Relaxed structures: Fm-3m Cu(100) on P4mm BaTiO3(100)

5 cells of Cu(100) on 2 of BaTiO3(100), with [031] along [011]; the film is strained by +1.2% and −0.4% in the plane and −0.5% along its normal. The learned potential PET-MAD placed the film on the substrate, for up to three pairs of terminations. DFT then relaxed up to 6 Å on each side of the interface, with the rest of the substrate held and the rest of the film rigid, and the same atoms of each slab alone.

The strained slab of Fm-3m Cu(100) alone (Cu35), relaxed in r2SCAN+rVV10:
35
Lattice="3.9762 4.0379 0 -3.9762 4.0379 0 0 0 24" pbc="T T F"
Cu -0.373 2.779 6.751
Cu -2.759 3.587 6.75
Cu 2.807 4.394 6.751
Cu 0.421 5.202 6.75
Cu -1.965 6.01 6.751
Cu 0.421 1.163 8.467
Cu 1.217 3.587 8.466
Cu -1.169 4.395 8.466
Cu 2.012 6.01 8.466
Cu -0.374 6.817 8.466
Cu -0.374 2.78 10.236
Cu -2.76 3.587 10.236
Cu 2.807 4.395 10.236
Cu 0.421 5.202 10.236
Cu -1.964 6.01 10.236
Cu 0.421 1.165 12.002
Cu 1.217 3.588 12.002
Cu -1.169 4.395 12.002
Cu 2.012 6.01 12.002
Cu -0.374 6.818 12.002
Cu -0.374 2.78 13.745
Cu -2.76 3.588 13.745
Cu 2.807 4.395 13.745
Cu 0.421 5.203 13.745
Cu -1.964 6.011 13.745
Cu 0.42 1.163 15.513
Cu 1.215 3.585 15.513
Cu -1.171 4.393 15.513
Cu 2.01 6.008 15.513
Cu -0.375 6.816 15.513
Cu -0.374 2.777 17.221
Cu -2.76 3.584 17.221
Cu 2.806 4.392 17.221
Cu 0.421 5.199 17.221
Cu -1.965 6.007 17.221

The interface (Ba10Cu35O30Ti10), relaxed in r2SCAN+rVV10:
85
Lattice="3.9762 4.0379 0 -3.9762 4.0379 0 0 0 44.8" pbc="T T F"
O 0.096 1.929 6.863
O -1.941 3.887 6.885
O 2.035 3.887 6.885
O 0.096 5.967 6.863
Ti -2.064 2.096 6.995
Ti 1.912 2.096 6.995
Ba -0.019 4.047 8.796
Ba 3.957 4.047 8.796
O -1.966 6.004 8.875
O 2.011 6.004 8.875
O 0.048 1.962 10.863
Ti -2.057 2.101 10.88
Ti 1.919 2.101 10.88
O -1.969 3.935 10.865
O 2.007 3.935 10.865
O 0.048 6 10.863
Ba 0 0.013 12.848
Ba 0 4.051 12.848
O -1.988 6.012 12.848
O 1.988 6.012 12.848
O 0 1.974 14.837
Ti -1.988 2.087 14.837
Ti 1.988 2.087 14.837
O -1.988 3.953 14.837
O 1.988 3.953 14.837
O 0 6.012 14.837
Ba 0 0.013 16.825
Ba 0 4.051 16.825
O -1.988 6.012 16.825
O 1.988 6.012 16.825
O 0 1.974 18.813
Ti -1.988 2.087 18.813
Ti 1.988 2.087 18.813
O -1.988 3.953 18.813
O 1.988 3.953 18.813
O 0 6.012 18.813
Ba -0.003 0.011 20.782
Ba -0.003 4.049 20.781
O -1.984 6.006 20.764
O 1.991 6.018 20.82
O -0.009 1.979 22.799
Ti -2.006 2.071 22.782
Ti 1.966 2.08 22.835
O -1.981 3.946 22.799
O 1.99 3.989 22.803
O 0.034 6.021 22.8
Ba -0.005 0.006 24.687
Ba -0.008 4.047 24.688
O -1.978 5.999 24.651
O 1.994 6.035 24.917
Cu -1.979 2.02 26.96
Cu 0.422 1.24 27.588
Cu 1.224 3.635 27.595
Cu -1.192 4.456 27.597
Cu -0.387 6.854 27.591
Cu -0.428 2.821 29.223
Cu -2.761 3.603 29.227
Cu 2.795 4.493 29.226
Cu 0.463 5.273 29.223
Cu -1.971 6.066 29.292
Cu 0.412 1.215 31.01
Cu -1.971 2.029 31.02
Cu 1.204 3.646 31.005
Cu -1.168 4.449 31.005
Cu -0.377 6.881 31.01
Cu -0.38 2.837 32.779
Cu -2.766 3.644 32.779
Cu 2.801 4.452 32.779
Cu 0.415 5.259 32.779
Cu -1.97 6.067 32.779
Cu 0.415 1.222 34.522
Cu -1.97 2.029 34.522
Cu 1.211 3.644 34.522
Cu -1.175 4.452 34.522
Cu -0.38 6.875 34.522
Cu -0.381 2.834 36.291
Cu -2.767 3.642 36.291
Cu 2.8 4.449 36.291
Cu 0.414 5.257 36.291
Cu -1.972 6.065 36.291
Cu 0.415 1.218 37.998
Cu -1.971 2.026 37.998
Cu 1.21 3.641 37.998
Cu -1.176 4.449 37.998
Cu -0.38 6.871 37.998
